Relaxed point defects in CdI2 (Ibam)

Each is one defect in a periodic cell, named by the atoms that it adds and removes. Nearby atoms may have rearranged, and its site needn't be the most stable one. Unless it was free, the lattice is the bulk crystal's, which may come from another functional.

Na in place of one Cd atom (Cd15I32Na, charge -1), relaxed in r2SCAN+rVV10:
48
Lattice="9.5402 0 -7.2564 -9.5402 0 -7.2564 0 13.8441 0" pbc="T T T"
Na 0.019 0.014 -12.71
Cd -2.377 6.917 -12.698
Cd 2.375 6.93 -12.697
I -3.718 5.205 -10.887
I 1.084 5.178 -10.89
I 3.715 8.644 -10.887
I -1.086 8.668 -10.889
I 3.405 1.722 -10.842
I -3.416 12.115 -10.831
I -1.343 1.864 -10.705
I 1.334 11.971 -10.702
Cd 0.004 0.001 -9.144
Cd -4.785 0.058 -9.079
Cd -7.163 6.922 -9.06
Cd -2.379 6.918 -9.075
Cd 2.38 6.926 -9.076
Cd 7.162 6.922 -9.06
Cd 4.771 13.789 -9.079
I -8.2 1.877 -7.471
I 8.205 11.981 -7.446
I 6.132 1.732 -7.32
I -1.088 5.164 -7.258
I 3.654 5.161 -7.256
I -8.463 8.674 -7.251
I -3.653 8.684 -7.256
I 1.086 8.679 -7.26
I -6.139 12.115 -7.312
I 1.339 1.717 -7.243
I -3.558 1.776 -7.194
I -5.829 5.207 -7.244
I 8.461 5.171 -7.249
I 5.828 8.64 -7.247
I -1.339 12.131 -7.242
I 3.555 12.068 -7.192
Cd -4.888 13.84 -5.451
Cd 4.905 13.842 -5.452
Cd -2.374 6.919 -5.441
Cd 2.372 6.925 -5.441
Cd 0.002 13.842 -5.449
I -1.34 1.714 -3.661
I 3.542 1.769 -3.725
I -3.541 12.074 -3.712
I 1.339 12.128 -3.654
I -3.663 5.162 -3.624
I 1.095 5.166 -3.622
I -1.096 8.678 -3.621
I 3.657 8.684 -3.624
Cd -0.002 0.001 -1.758

Na in place of one Cd atom (Cd15I32Na, charge +1), relaxed in r2SCAN+rVV10:
48
Lattice="9.5402 0 -7.2564 -9.5402 0 -7.2564 0 13.8441 0" pbc="T T T"
Na 0.461 0.126 -12.675
Cd 2.33 6.899 -12.698
Cd -2.367 6.974 -12.703
I 3.292 1.604 -10.882
I 1.054 5.142 -10.879
I -3.679 5.22 -10.904
I 3.706 8.601 -10.901
I -1.071 8.712 -10.878
I -3.359 12.2 -10.767
I -1.311 1.784 -10.737
I 1.342 11.9 -10.593
Cd -2.355 6.932 -9.083
Cd 2.361 6.908 -9.079
Cd -0.045 13.776 -9.062
Cd -4.834 0.096 -9.035
Cd 4.701 13.779 -9.039
I -8.176 2.046 -7.595
I 6.094 1.763 -7.371
I -5.831 5.217 -7.268
I -1.079 5.167 -7.267
I 3.697 5.202 -7.252
I -3.708 8.638 -7.256
I -8.464 8.676 -7.251
I 1.067 8.671 -7.273
I 5.87 8.701 -7.27
I 8.336 12.103 -7.296
I -6.188 12.174 -7.257
I 1.318 1.696 -7.237
I -3.56 1.803 -7.162
I 8.453 5.218 -7.248
I -1.377 12.087 -7.161
I 3.58 12.047 -7.112
Cd 4.973 0.015 -5.46
Cd -2.368 6.904 -5.431
Cd 2.365 6.938 -5.437
Cd -4.769 13.8 -5.425
Cd -0.004 13.837 -5.428
I -1.393 1.696 -3.658
I 3.624 1.821 -3.739
I -3.66 5.148 -3.619
I 1.094 5.156 -3.636
I -1.072 8.682 -3.647
I 3.668 8.699 -3.632
I -3.54 12.035 -3.612
I 1.385 12.201 -3.604
Cd -2.378 6.943 -1.829
Cd 2.352 6.94 -1.832
Cd 0.007 0.07 -1.747

Na in place of one Cd atom (Cd15I32Na, atomic moments summing to 0.7 μB), relaxed in r2SCAN+rVV10:
48
Lattice="9.5402 0 -7.2564 -9.5402 0 -7.2564 0 13.8441 0" pbc="T T T"
Na 0.461 0.092 -12.673
Cd 2.338 6.904 -12.708
I 3.316 1.627 -10.888
I -3.68 5.223 -10.9
I 1.055 5.158 -10.884
I 3.707 8.602 -10.902
I -1.072 8.7 -10.886
I -1.295 1.791 -10.753
I -3.39 12.178 -10.753
I 1.348 11.892 -10.58
Cd -2.36 6.938 -9.078
Cd 2.363 6.91 -9.076
Cd -0.043 13.782 -9.079
Cd -4.852 0.101 -9.039
Cd 4.694 13.775 -9.046
I -8.165 2.012 -7.582
I 6.091 1.758 -7.377
I -5.82 5.223 -7.261
I -1.083 5.17 -7.264
I 3.687 5.19 -7.256
I 8.45 5.205 -7.25
I -8.466 8.678 -7.257
I -3.691 8.664 -7.258
I 1.076 8.674 -7.269
I 5.864 8.697 -7.271
I 8.312 12.103 -7.281
I 1.322 1.696 -7.247
I -3.542 1.793 -7.18
I -1.37 12.103 -7.164
I -6.175 12.17 -7.245
I 3.578 12.057 -7.106
Cd 7.168 6.969 -5.452
Cd 0.006 0 -5.423
Cd 4.984 0.019 -5.447
Cd -2.378 6.912 -5.441
Cd 2.368 6.935 -5.443
Cd -4.76 13.811 -5.425
I -1.391 1.704 -3.666
I 3.605 1.816 -3.744
I -3.66 5.154 -3.619
I 1.096 5.165 -3.633
I -1.075 8.679 -3.648
I 3.664 8.697 -3.632
I -3.54 12.039 -3.614
I 1.364 12.191 -3.593
Cd -2.377 6.942 -1.82
Cd 2.366 6.936 -1.82
Cd -0.018 0.07 -1.736
